Relaxed structures: R-3m CdCN2(11-20) on Fm-3m Ba2MgWO6(110)

3 cells of CdCN2(11-20) on 2 of Ba2MgWO6(110), with [1-102] along [1-1-2]; the film is strained by +4.2% and −0.8% in the plane and −1.5% along its normal. The learned potential PET-MAD placed the film on the substrate, for up to three pairs of terminations. DFT then relaxed up to 6 Å on each side of the interface, with the rest of the substrate held and the rest of the film rigid, and the same atoms of each slab alone.

The interface (28 Ba, 33 C, 33 Cd, 14 Mg, 66 N, 84 O and 14 W atoms), relaxed in r2SCAN+rVV10:
272
Lattice="5.7104 8.0757 0 -5.7104 8.0757 0 0 0 51.84" pbc="T T F"
O -1.412 4.038 6.593
O 1.409 4.038 6.593
O -1.412 12.114 6.593
O 1.409 12.113 6.593
W -0.001 4.04 7.696
W -0.001 12.116 7.696
O -0.003 2.029 7.843
O -0.001 6.047 7.84
O -0.003 10.104 7.843
O -0.001 14.123 7.84
Ba -2.854 5.879 7.88
Ba 2.856 5.879 7.88
Ba -2.855 10.275 7.878
Ba 2.855 10.275 7.878
Mg -0.001 0.002 8.169
Mg -0.001 8.078 8.169
O -1.368 4.039 9.248
O 1.367 4.038 9.25
O -1.368 12.115 9.248
O 1.367 12.114 9.25
O -4.169 8.074 9.319
O -1.543 8.073 9.318
O 1.541 8.074 9.319
O 4.168 8.073 9.318
Ba 0.001 2.1 10.69
Mg -2.856 4.038 10.707
Mg 2.855 4.039 10.707
Ba 0.001 5.977 10.692
O -2.857 6.156 10.733
O 2.853 6.156 10.733
W -2.855 8.077 10.75
W 2.856 8.077 10.75
O -2.856 9.996 10.73
O 2.855 9.996 10.73
Ba 0.001 10.176 10.69
Ba 0 14.053 10.692
O -4.22 8.076 12.088
O -1.49 8.076 12.088
O 1.49 8.076 12.088
O 4.22 8.076 12.088
O -1.365 4.038 12.213
O 1.365 4.038 12.213
O -1.365 12.114 12.213
O 1.365 12.114 12.213
Mg 0 0 13.578
O 0 2.108 13.578
W 0 4.038 13.578
O 0 5.968 13.578
Ba -2.855 6.057 13.578
Ba 2.855 6.057 13.578
Mg 0 8.076 13.578
Ba -2.855 10.095 13.578
Ba 2.855 10.095 13.578
O 0 10.184 13.578
W 0 12.114 13.578
O 0 14.044 13.578
O -1.365 4.038 14.943
O 1.365 4.038 14.943
O -1.365 12.114 14.943
O 1.365 12.114 14.943
O -4.22 8.076 15.068
O -1.49 8.076 15.068
O 1.49 8.076 15.068
O 4.22 8.076 15.068
Ba 0 2.019 16.433
Mg -2.855 4.038 16.433
Mg 2.855 4.038 16.433
O -2.855 6.146 16.433
Ba 0 6.057 16.433
O 2.855 6.146 16.433
W -2.855 8.076 16.433
W 2.855 8.076 16.433
O -2.855 10.006 16.433
O 2.855 10.006 16.433
Ba 0 10.095 16.433
Ba 0 14.133 16.433
O -4.22 8.076 17.798
O -1.49 8.076 17.798
O 1.49 8.076 17.798
O 4.22 8.076 17.798
O -1.365 4.038 17.924
O 1.365 4.038 17.924
O -1.365 12.114 17.924
O 1.365 12.114 17.924
Mg 0 0 19.288
O 0 2.108 19.288
W 0 4.038 19.288
O 0 5.968 19.288
Ba -2.855 6.057 19.288
Ba 2.855 6.057 19.288
Mg 0 8.076 19.288
Ba -2.855 10.095 19.288
Ba 2.855 10.095 19.288
O 0 10.184 19.288
W 0 12.114 19.288
O 0 14.044 19.288
O -1.365 4.038 20.653
O 1.365 4.038 20.653
O -1.365 12.114 20.653
O 1.365 12.114 20.653
O -4.245 8.08 20.825
O -1.504 8.082 20.823
O 1.488 8.089 20.802
O 4.221 8.082 20.778
O -2.867 6.153 22.142
O 2.864 6.156 22.128
W 2.869 8.076 22.134
Ba 0.005 10.131 22.137
Ba 0.013 14.094 22.134
Ba 0.009 2.055 22.159
Mg -2.836 4.046 22.182
Mg 2.851 4.04 22.16
Ba -0.002 6.005 22.181
W -2.878 8.066 22.175
O -2.877 9.997 22.173
O 2.888 10.001 22.164
O 1.537 8.06 23.547
O 4.21 8.076 23.513
O -1.527 8.043 23.564
O -4.193 8.08 23.6
O -1.35 12.081 23.559
O 1.396 12.064 23.569
O -1.301 4.128 23.685
O 1.358 4.124 23.671
Mg 0.009 8.124 24.749
Mg 5.616 7.999 24.864
O 0.088 14.057 24.879
O 0.095 2.015 25.003
Ba 2.829 5.939 25.037
O -0.016 10.099 24.981
Ba -2.764 10.194 25.043
W 0.015 12.15 24.98
Ba -2.791 5.948 25.146
Ba 2.829 10.161 25.084
W 0.039 3.859 25.163
O 0.036 6.283 25.458
O 1.378 12.022 26.218
O -1.332 12.205 26.21
O -1.351 3.936 26.296
O 1.381 4.085 26.349
N 4.42 8.152 26.717
C 3.607 7.472 27.398
Cd 0.05 6.115 27.694
N -3.281 9.192 27.66
N -2.265 6.172 27.908
N 2.753 6.797 27.927
Cd 0.273 0.992 27.992
C -2.692 10.184 28.149
Cd 0.174 11.701 28.135
C -2.743 5.099 28.313
N -2.046 11.095 28.605
N 2.432 12.158 28.684
C 0.159 3.621 29.514
N 0.623 4.755 29.482
Cd 2.993 5.005 29.496
Cd -2.655 7.678 29.549
N -0.222 7.76 29.453
N -0.317 2.484 29.574
C 0.267 8.883 29.555
N -5.114 7.473 29.654
N 0.754 10.008 29.657
N -0.384 13.298 29.711
C 0.111 14.422 29.682
Cd 3.04 10.459 29.873
Cd 0.155 6.309 31.321
N 2.55 6.507 31.318
C 3.016 7.642 31.311
N 3.503 8.777 31.32
N -3.106 9.17 31.296
Cd 0.215 0.918 31.398
N -2.212 6.123 31.373
C -2.676 10.327 31.408
Cd 0.122 11.675 31.383
C -2.7 5.002 31.502
N -2.254 11.469 31.507
N 2.512 11.963 31.621
N -0.226 2.446 33.105
C 0.164 3.61 33.106
N 0.557 4.772 33.108
Cd 3.018 4.955 33.106
N -5.153 7.464 33.108
Cd -2.692 7.647 33.106
N -0.226 7.83 33.105
C 0.164 8.993 33.106
N 0.557 10.156 33.108
Cd 3.018 10.339 33.106
N -0.226 13.214 33.105
C 0.164 14.377 33.106
Cd 0.163 0.917 34.847
C -2.691 4.956 34.847
N -2.298 6.118 34.848
Cd 0.163 6.301 34.847
N 2.629 6.484 34.845
C 3.019 7.647 34.847
N 3.412 8.81 34.848
N -3.081 9.176 34.845
C -2.691 10.339 34.847
N -2.298 11.502 34.848
Cd 0.163 11.685 34.847
N 2.629 11.868 34.845
N -0.226 2.446 36.586
C 0.164 3.61 36.587
N 0.557 4.772 36.589
Cd 3.018 4.955 36.587
N -5.153 7.464 36.589
Cd -2.692 7.647 36.587
N -0.226 7.83 36.586
C 0.164 8.993 36.587
N 0.557 10.156 36.589
Cd 3.018 10.339 36.587
N -0.226 13.214 36.586
C 0.164 14.377 36.587
Cd 0.163 0.917 38.327
C -2.691 4.956 38.327
N -2.298 6.118 38.329
Cd 0.163 6.301 38.327
N 2.629 6.484 38.326
C 3.019 7.647 38.327
N 3.412 8.81 38.329
N -3.081 9.176 38.326
C -2.691 10.339 38.327
N -2.298 11.502 38.329
Cd 0.163 11.685 38.327
N 2.629 11.868 38.326
N -0.226 2.446 40.066
C 0.164 3.61 40.067
N 0.557 4.772 40.069
Cd 3.018 4.955 40.067
N -5.153 7.464 40.069
Cd -2.692 7.647 40.067
N -0.226 7.83 40.066
C 0.164 8.993 40.067
N 0.557 10.156 40.069
Cd 3.018 10.339 40.067
N -0.226 13.214 40.066
C 0.164 14.377 40.067
Cd 0.166 0.919 41.755
C -2.688 4.959 41.796
N -2.224 6.098 41.806
Cd 0.166 6.303 41.755
N 2.56 6.511 41.798
C 3.023 7.651 41.796
N 3.487 8.79 41.806
N -3.15 9.203 41.798
C -2.688 10.343 41.796
N -2.224 11.482 41.806
Cd 0.166 11.687 41.755
N 2.56 11.895 41.798
N -0.39 2.53 43.453
C 0.171 3.617 43.47
N 0.73 4.706 43.465
N -4.98 7.398 43.465
N -0.39 7.913 43.453
C 0.171 9.001 43.47
N 0.73 10.089 43.465
N -0.39 13.297 43.453
C 0.171 14.385 43.47
Cd 3.025 4.964 43.666
Cd -2.685 7.656 43.666
Cd 3.025 10.348 43.666
Cd 0.172 0.93 45.026
Cd 0.172 6.313 45.026
Cd 0.172 11.697 45.026
C -2.683 4.971 45.241
N -1.984 5.984 45.236
N 2.329 6.651 45.23
C 3.028 7.663 45.241
N 3.726 8.676 45.236
N -3.381 9.343 45.23
C -2.683 10.355 45.241
N -1.984 11.368 45.236
N 2.329 12.035 45.23

The strained slab of R-3m CdCN2(11-20) alone (33 C, 33 Cd and 66 N atoms), relaxed in r2SCAN+rVV10:
132
Lattice="5.7104 8.0757 0 -5.7104 8.0757 0 0 0 30.72" pbc="T T F"
C -2.688 4.958 6.728
N -1.988 5.97 6.746
N 2.323 6.639 6.747
C 3.023 7.65 6.728
N 3.723 8.662 6.746
N -3.388 9.331 6.747
C -2.688 10.342 6.728
N -1.988 11.354 6.746
N 2.323 12.023 6.747
Cd 0.168 0.92 6.869
Cd 0.168 6.304 6.869
Cd 0.168 11.688 6.869
Cd 3.022 4.957 8.319
Cd -2.688 7.649 8.319
Cd 3.022 10.341 8.319
N -0.351 2.5 8.468
C 0.167 3.611 8.467
N 0.685 4.722 8.466
N -5.026 7.414 8.466
N -0.351 7.884 8.468
C 0.167 8.995 8.467
N 0.685 10.106 8.466
N -0.351 13.268 8.468
C 0.167 14.378 8.467
N -2.243 6.102 10.147
N 2.575 6.499 10.148
N 3.468 8.794 10.147
N -3.135 9.191 10.148
N -2.243 11.486 10.147
N 2.575 11.883 10.148
Cd 0.166 0.916 10.183
C -2.689 4.955 10.153
Cd 0.166 6.3 10.183
C 3.022 7.646 10.153
C -2.689 10.338 10.153
Cd 0.167 11.684 10.183
N -0.225 2.445 11.879
C 0.165 3.608 11.88
N 0.558 4.771 11.881
Cd 3.019 4.953 11.88
N -5.152 7.463 11.881
Cd -2.691 7.645 11.88
N -0.225 7.828 11.879
C 0.165 8.992 11.88
N 0.558 10.154 11.881
Cd 3.019 10.337 11.88
N -0.225 13.212 11.879
C 0.165 14.376 11.88
Cd 0.164 0.915 13.62
C -2.69 4.954 13.62
N -2.297 6.117 13.622
Cd 0.164 6.299 13.62
N 2.63 6.482 13.619
C 3.02 7.646 13.62
N 3.413 8.808 13.622
N -3.08 9.174 13.619
C -2.69 10.338 13.62
N -2.297 11.5 13.622
Cd 0.164 11.683 13.62
N 2.63 11.866 13.619
N -0.225 2.445 15.359
C 0.165 3.608 15.36
N 0.558 4.771 15.362
Cd 3.019 4.953 15.36
N -5.152 7.463 15.362
Cd -2.691 7.645 15.36
N -0.225 7.828 15.359
C 0.165 8.992 15.36
N 0.558 10.154 15.362
Cd 3.019 10.337 15.36
N -0.225 13.212 15.359
C 0.165 14.376 15.36
Cd 0.164 0.915 17.1
C -2.69 4.954 17.1
N -2.297 6.117 17.102
Cd 0.164 6.299 17.1
N 2.63 6.482 17.099
C 3.02 7.646 17.1
N 3.413 8.808 17.102
N -3.08 9.174 17.099
C -2.69 10.338 17.1
N -2.297 11.5 17.102
Cd 0.164 11.683 17.1
N 2.63 11.866 17.099
N -0.225 2.445 18.84
C 0.165 3.608 18.841
N 0.558 4.771 18.842
Cd 3.019 4.953 18.841
N -5.152 7.463 18.842
Cd -2.691 7.645 18.841
N -0.225 7.828 18.84
C 0.165 8.992 18.841
N 0.558 10.154 18.842
Cd 3.019 10.337 18.841
N -0.225 13.212 18.84
C 0.165 14.376 18.841
Cd 0.167 0.918 20.529
Cd 0.167 6.301 20.529
Cd 0.167 11.685 20.529
C -2.687 4.957 20.569
N -2.223 6.097 20.579
N 2.561 6.509 20.571
C 3.024 7.649 20.569
N 3.488 8.789 20.579
N -3.149 9.201 20.571
C -2.687 10.341 20.569
N -2.223 11.48 20.579
N 2.561 11.893 20.571
N -0.389 2.528 22.226
C 0.172 3.615 22.243
N 0.731 4.704 22.239
N -4.979 7.396 22.239
N -0.389 7.912 22.226
C 0.172 8.999 22.243
N 0.731 10.088 22.239
N -0.389 13.295 22.226
C 0.172 14.383 22.243
Cd 3.026 4.963 22.439
Cd -2.684 7.654 22.439
Cd 3.026 10.346 22.439
Cd 0.173 0.928 23.799
Cd 0.173 6.312 23.799
Cd 0.173 11.695 23.799
C -2.682 4.97 24.015
N -1.983 5.983 24.01
N 2.33 6.649 24.003
C 3.028 7.662 24.015
N 3.727 8.675 24.01
N -3.38 9.341 24.003
C -2.682 10.354 24.015
N -1.983 11.367 24.01
N 2.33 12.033 24.003
